Relaxed structures from a DFT study of CH2CH adsorbed on Ru(10-15)

They can include metastable forms and reference structures, such as a clean host or a free molecule. Learned potentials proposed many of the starting structures, and made any amorphous part.

A slab (C2H3Ru80), relaxed in rev-vdW-DF2 with the first 40 atoms held:
85
Lattice="12.5651 0 0 -1.1695 10.7792 0 0 0 22.5" pbc="T T F"
Ru 6.883 0.747 6
Ru 6.591 3.442 6
Ru 6.299 6.136 6
Ru 6.006 8.831 6
Ru 0.308 0.034 6.134
Ru 0.016 2.728 6.134
Ru -0.276 5.423 6.134
Ru -0.569 8.118 6.134
Ru 4.544 1.856 6.804
Ru 4.252 4.551 6.804
Ru 3.96 7.246 6.804
Ru 3.667 9.941 6.804
Ru 10.535 1.143 6.937
Ru 10.242 3.838 6.937
Ru 9.95 6.533 6.937
Ru 9.657 9.227 6.937
Ru 2.498 0.271 7.607
Ru 2.205 2.966 7.607
Ru 1.913 5.661 7.607
Ru 1.621 8.355 7.607
Ru 8.196 2.252 7.741
Ru 7.903 4.947 7.741
Ru 7.611 7.642 7.741
Ru 7.318 10.337 7.741
Ru 0.159 1.381 8.411
Ru -0.134 4.075 8.411
Ru -0.426 6.77 8.411
Ru -0.718 9.465 8.411
Ru 6.149 0.667 8.544
Ru 5.857 3.362 8.544
Ru 5.564 6.057 8.544
Ru 5.272 8.752 8.544
Ru 10.385 2.49 9.214
Ru 10.092 5.185 9.214
Ru 9.8 7.88 9.214
Ru 9.508 10.574 9.214
Ru 3.81 1.777 9.348
Ru 3.518 4.471 9.348
Ru 3.225 7.166 9.348
Ru 2.933 9.861 9.348
Ru 8.349 0.907 10.015
Ru 8.054 3.601 10.01
Ru 7.766 6.294 10.009
Ru 7.474 8.987 10.012
Ru 1.766 0.19 10.112
Ru 1.471 2.886 10.109
Ru 1.183 5.58 10.112
Ru 0.887 8.273 10.111
Ru 5.996 2.015 10.787
Ru 5.711 4.702 10.793
Ru 5.415 7.406 10.793
Ru 5.122 10.093 10.803
Ru 11.967 1.3 10.934
Ru 11.677 3.995 10.934
Ru 11.383 6.688 10.935
Ru 11.095 9.382 10.934
Ru 3.925 0.436 11.612
Ru 3.626 3.122 11.642
Ru 3.042 8.509 11.64
Ru 9.624 2.409 11.744
Ru 9.338 5.102 11.74
Ru 3.346 5.82 11.657
Ru 9.043 7.796 11.746
Ru 8.746 10.493 11.742
Ru 1.577 1.532 12.318
Ru 1.284 4.232 12.324
Ru 0.992 6.921 12.325
Ru 0.707 9.621 12.318
Ru 7.582 0.816 12.455
Ru 7.245 3.503 12.481
Ru 6.969 6.204 12.466
Ru 6.694 8.89 12.466
Ru 11.886 2.653 13.079
Ru 11.598 5.348 13.08
Ru 11.305 8.044 13.079
Ru 11.011 10.737 13.079
Ru 5.035 4.634 13.232
Ru 4.749 7.319 13.229
Ru 5.319 1.998 13.294
Ru 4.414 9.968 13.272
C 5.36 0.681 14.807
H 7.441 0.078 15.146
H 4.366 0.634 15.29
C 5.213 10.591 15.255
H 5.014 9.889 16.074

A slab (C2H3Ru80), relaxed in rev-vdW-DF2 with the first 40 atoms held:
85
Lattice="12.5651 0 0 -1.1695 10.7792 0 0 0 22.5" pbc="T T F"
Ru 6.883 0.747 6
Ru 6.591 3.442 6
Ru 6.299 6.136 6
Ru 6.006 8.831 6
Ru 0.308 0.034 6.134
Ru 0.016 2.728 6.134
Ru -0.276 5.423 6.134
Ru -0.569 8.118 6.134
Ru 4.544 1.856 6.804
Ru 4.252 4.551 6.804
Ru 3.96 7.246 6.804
Ru 3.667 9.941 6.804
Ru 10.535 1.143 6.937
Ru 10.242 3.838 6.937
Ru 9.95 6.533 6.937
Ru 9.657 9.227 6.937
Ru 2.498 0.271 7.607
Ru 2.205 2.966 7.607
Ru 1.913 5.661 7.607
Ru 1.621 8.355 7.607
Ru 8.196 2.252 7.741
Ru 7.903 4.947 7.741
Ru 7.611 7.642 7.741
Ru 7.318 10.337 7.741
Ru 0.159 1.381 8.411
Ru -0.134 4.075 8.411
Ru -0.426 6.77 8.411
Ru -0.718 9.465 8.411
Ru 6.149 0.667 8.544
Ru 5.857 3.362 8.544
Ru 5.564 6.057 8.544
Ru 5.272 8.752 8.544
Ru 10.385 2.49 9.214
Ru 10.092 5.185 9.214
Ru 9.8 7.88 9.214
Ru 9.508 10.574 9.214
Ru 3.81 1.777 9.348
Ru 3.518 4.471 9.348
Ru 3.225 7.166 9.348
Ru 2.933 9.861 9.348
Ru 8.35 0.899 10.012
Ru 8.055 3.6 10.007
Ru 7.76 6.301 10.014
Ru 7.464 8.99 9.987
Ru 1.768 0.192 10.111
Ru 1.475 2.883 10.115
Ru 1.186 5.578 10.114
Ru 0.89 8.27 10.112
Ru 5.997 2.022 10.795
Ru 5.707 4.702 10.798
Ru 5.412 7.403 10.803
Ru 5.117 10.099 10.805
Ru 11.971 1.289 10.948
Ru 11.672 4 10.939
Ru 11.385 6.7 10.949
Ru 11.108 9.387 10.941
Ru 3.929 0.427 11.648
Ru 3.638 3.124 11.636
Ru 3.349 5.816 11.644
Ru 3.045 8.511 11.639
Ru 9.626 2.4 11.739
Ru 9.334 5.106 11.738
Ru 9.059 7.762 11.778
Ru 8.763 10.528 11.786
Ru 1.582 1.535 12.331
Ru 1.278 4.229 12.323
Ru 1.024 6.899 12.328
Ru 0.72 9.616 12.314
Ru 7.519 0.852 12.473
Ru 7.264 3.516 12.472
Ru 6.942 6.174 12.474
Ru 6.654 8.903 12.523
Ru 11.896 2.668 13.087
Ru 11.613 5.349 13.085
Ru 11.337 8.095 13.119
Ru 11.078 10.745 13.131
Ru 5.31 1.939 13.232
Ru 5.02 4.633 13.234
Ru 4.708 7.316 13.235
Ru 4.413 10.034 13.236
C 8.639 9.119 13.326
H 7.661 9.006 14.038
C 9.811 9.121 14.239
H 10.018 10.193 14.668
H 9.719 8.517 15.161

A slab (C2H3Ru80), relaxed in rev-vdW-DF2 with the first 40 atoms held:
85
Lattice="12.5651 0 0 -1.1695 10.7792 0 0 0 22.5" pbc="T T F"
Ru 6.883 0.747 6
Ru 6.591 3.442 6
Ru 6.299 6.136 6
Ru 6.006 8.831 6
Ru 0.308 0.034 6.134
Ru 0.016 2.728 6.134
Ru -0.276 5.423 6.134
Ru -0.569 8.118 6.134
Ru 4.544 1.856 6.804
Ru 4.252 4.551 6.804
Ru 3.96 7.246 6.804
Ru 3.667 9.941 6.804
Ru 10.535 1.143 6.937
Ru 10.242 3.838 6.937
Ru 9.95 6.533 6.937
Ru 9.657 9.227 6.937
Ru 2.498 0.271 7.607
Ru 2.205 2.966 7.607
Ru 1.913 5.661 7.607
Ru 1.621 8.355 7.607
Ru 8.196 2.252 7.741
Ru 7.903 4.947 7.741
Ru 7.611 7.642 7.741
Ru 7.318 10.337 7.741
Ru 0.159 1.381 8.411
Ru -0.134 4.075 8.411
Ru -0.426 6.77 8.411
Ru -0.718 9.465 8.411
Ru 6.149 0.667 8.544
Ru 5.857 3.362 8.544
Ru 5.564 6.057 8.544
Ru 5.272 8.752 8.544
Ru 10.385 2.49 9.214
Ru 10.092 5.185 9.214
Ru 9.8 7.88 9.214
Ru 9.508 10.574 9.214
Ru 3.81 1.777 9.348
Ru 3.518 4.471 9.348
Ru 3.225 7.166 9.348
Ru 2.933 9.861 9.348
Ru 8.35 0.907 10.016
Ru 8.054 3.603 10.01
Ru 7.763 6.296 10.011
Ru 7.469 8.985 10.01
Ru 1.769 0.189 10.111
Ru 1.474 2.888 10.111
Ru 1.183 5.58 10.113
Ru 0.888 8.275 10.109
Ru 6 2.012 10.783
Ru 5.709 4.705 10.793
Ru 5.416 7.409 10.793
Ru 5.119 10.101 10.794
Ru 11.964 1.298 10.934
Ru 11.676 3.997 10.934
Ru 11.379 6.688 10.938
Ru 11.094 9.382 10.934
Ru 3.939 0.431 11.625
Ru 3.626 3.112 11.642
Ru 9.622 2.409 11.743
Ru 9.337 5.104 11.74
Ru 3.335 5.812 11.653
Ru 9.046 7.798 11.742
Ru 3.047 8.518 11.658
Ru 8.746 10.488 11.744
Ru 1.572 1.534 12.314
Ru 1.282 4.231 12.324
Ru 0.99 6.918 12.323
Ru 0.707 9.622 12.317
Ru 7.583 0.832 12.452
Ru 7.244 3.499 12.478
Ru 6.96 6.206 12.467
Ru 6.661 8.914 12.48
Ru 11.887 2.652 13.078
Ru 11.6 5.35 13.082
Ru 11.307 8.047 13.081
Ru 11.01 10.736 13.08
Ru 5.021 4.633 13.224
Ru 4.734 7.322 13.228
Ru 5.333 1.99 13.307
Ru 4.444 9.936 13.306
C 5.469 0.479 14.837
H 3.349 1.037 14.845
C 4.361 1.283 15.183
H 6.374 0.537 15.461
H 4.412 1.933 16.063

A slab (C2H3Ru80), relaxed in rev-vdW-DF2 with the first 40 atoms held:
85
Lattice="12.5651 0 0 -1.1695 10.7792 0 0 0 22.5" pbc="T T F"
Ru 6.883 0.747 6
Ru 6.591 3.442 6
Ru 6.299 6.136 6
Ru 6.006 8.831 6
Ru 0.308 0.034 6.134
Ru 0.016 2.728 6.134
Ru -0.276 5.423 6.134
Ru -0.569 8.118 6.134
Ru 4.544 1.856 6.804
Ru 4.252 4.551 6.804
Ru 3.96 7.246 6.804
Ru 3.667 9.941 6.804
Ru 10.535 1.143 6.937
Ru 10.242 3.838 6.937
Ru 9.95 6.533 6.937
Ru 9.657 9.227 6.937
Ru 2.498 0.271 7.607
Ru 2.205 2.966 7.607
Ru 1.913 5.661 7.607
Ru 1.621 8.355 7.607
Ru 8.196 2.252 7.741
Ru 7.903 4.947 7.741
Ru 7.611 7.642 7.741
Ru 7.318 10.337 7.741
Ru 0.159 1.381 8.411
Ru -0.134 4.075 8.411
Ru -0.426 6.77 8.411
Ru -0.718 9.465 8.411
Ru 6.149 0.667 8.544
Ru 5.857 3.362 8.544
Ru 5.564 6.057 8.544
Ru 5.272 8.752 8.544
Ru 10.385 2.49 9.214
Ru 10.092 5.185 9.214
Ru 9.8 7.88 9.214
Ru 9.508 10.574 9.214
Ru 3.81 1.777 9.348
Ru 3.518 4.471 9.348
Ru 3.225 7.166 9.348
Ru 2.933 9.861 9.348
Ru 8.357 0.91 10.02
Ru 8.053 3.599 10.009
Ru 7.766 6.294 10.007
Ru 7.473 8.989 10.007
Ru 1.769 0.192 10.114
Ru 1.466 2.886 10.107
Ru 1.184 5.581 10.113
Ru 0.887 8.275 10.111
Ru 6 2.023 10.784
Ru 5.71 4.702 10.793
Ru 5.413 7.409 10.794
Ru 5.12 10.093 10.796
Ru 11.969 1.3 10.934
Ru 11.676 3.996 10.934
Ru 11.385 6.688 10.934
Ru 11.095 9.382 10.934
Ru 3.926 0.432 11.628
Ru 3.609 3.133 11.625
Ru 3.034 8.507 11.639
Ru 9.632 2.413 11.741
Ru 9.335 5.1 11.741
Ru 3.349 5.822 11.655
Ru 9.047 7.796 11.742
Ru 8.76 10.487 11.733
Ru 1.58 1.534 12.317
Ru 1.28 4.235 12.323
Ru 0.994 6.922 12.324
Ru 0.708 9.622 12.32
Ru 7.578 0.802 12.488
Ru 7.25 3.526 12.473
Ru 6.965 6.207 12.464
Ru 6.701 8.876 12.457
Ru 11.888 2.653 13.078
Ru 11.594 5.349 13.081
Ru 11.305 8.045 13.08
Ru 11.011 10.737 13.08
Ru 5.032 4.634 13.228
Ru 4.742 7.324 13.229
Ru 5.293 1.99 13.26
Ru 4.457 9.989 13.273
H 7.907 0.713 14.451
C 6.985 0.116 14.772
C 5.722 0.766 14.788
H 6.143 10.182 15.54
H 4.991 0.601 15.595

A slab (C2H3Ru80), relaxed in rev-vdW-DF2 with the first 40 atoms held:
85
Lattice="12.5651 0 0 -1.1695 10.7792 0 0 0 22.5" pbc="T T F"
Ru 6.883 0.747 6
Ru 6.591 3.442 6
Ru 6.299 6.136 6
Ru 6.006 8.831 6
Ru 0.308 0.034 6.134
Ru 0.016 2.728 6.134
Ru -0.276 5.423 6.134
Ru -0.569 8.118 6.134
Ru 4.544 1.856 6.804
Ru 4.252 4.551 6.804
Ru 3.96 7.246 6.804
Ru 3.667 9.941 6.804
Ru 10.535 1.143 6.937
Ru 10.242 3.838 6.937
Ru 9.95 6.533 6.937
Ru 9.657 9.227 6.937
Ru 2.498 0.271 7.607
Ru 2.205 2.966 7.607
Ru 1.913 5.661 7.607
Ru 1.621 8.355 7.607
Ru 8.196 2.252 7.741
Ru 7.903 4.947 7.741
Ru 7.611 7.642 7.741
Ru 7.318 10.337 7.741
Ru 0.159 1.381 8.411
Ru -0.134 4.075 8.411
Ru -0.426 6.77 8.411
Ru -0.718 9.465 8.411
Ru 6.149 0.667 8.544
Ru 5.857 3.362 8.544
Ru 5.564 6.057 8.544
Ru 5.272 8.752 8.544
Ru 10.385 2.49 9.214
Ru 10.092 5.185 9.214
Ru 9.8 7.88 9.214
Ru 9.508 10.574 9.214
Ru 3.81 1.777 9.348
Ru 3.518 4.471 9.348
Ru 3.225 7.166 9.348
Ru 2.933 9.861 9.348
Ru 8.348 0.904 10.01
Ru 8.056 3.602 10.008
Ru 7.763 6.298 10.01
Ru 7.465 8.989 9.996
Ru 1.77 0.189 10.127
Ru 1.48 2.886 10.112
Ru 1.183 5.584 10.115
Ru 0.889 8.279 10.133
Ru 6.002 2.016 10.795
Ru 5.715 4.711 10.792
Ru 5.418 7.403 10.795
Ru 5.124 10.098 10.797
Ru 11.958 1.315 10.909
Ru 11.67 3.988 10.938
Ru 11.381 6.671 10.917
Ru 11.077 9.397 10.924
Ru 3.926 0.425 11.648
Ru 3.631 3.119 11.646
Ru 3.337 5.816 11.648
Ru 3.047 8.51 11.648
Ru 9.632 2.406 11.739
Ru 9.339 5.109 11.743
Ru 9.052 7.796 11.739
Ru 8.749 10.498 11.745
Ru 1.591 1.572 12.306
Ru 1.279 4.222 12.32
Ru 1.001 6.89 12.316
Ru 0.709 9.608 12.355
Ru 7.55 0.821 12.47
Ru 7.257 3.515 12.47
Ru 6.965 6.207 12.473
Ru 6.675 8.902 12.469
Ru 12.127 0 13.13
Ru 11.892 2.636 13.088
Ru 11.595 5.328 13.087
Ru 11.259 7.984 13.122
Ru 5.322 1.939 13.23
Ru 5.027 4.634 13.226
Ru 4.737 7.333 13.228
Ru 4.447 10.026 13.23
C -0.438 9.597 14.298
H 0.71 9.734 14.348
C -0.914 8.576 15.179
H 10.658 8.679 15.632
H -0.199 7.988 15.764
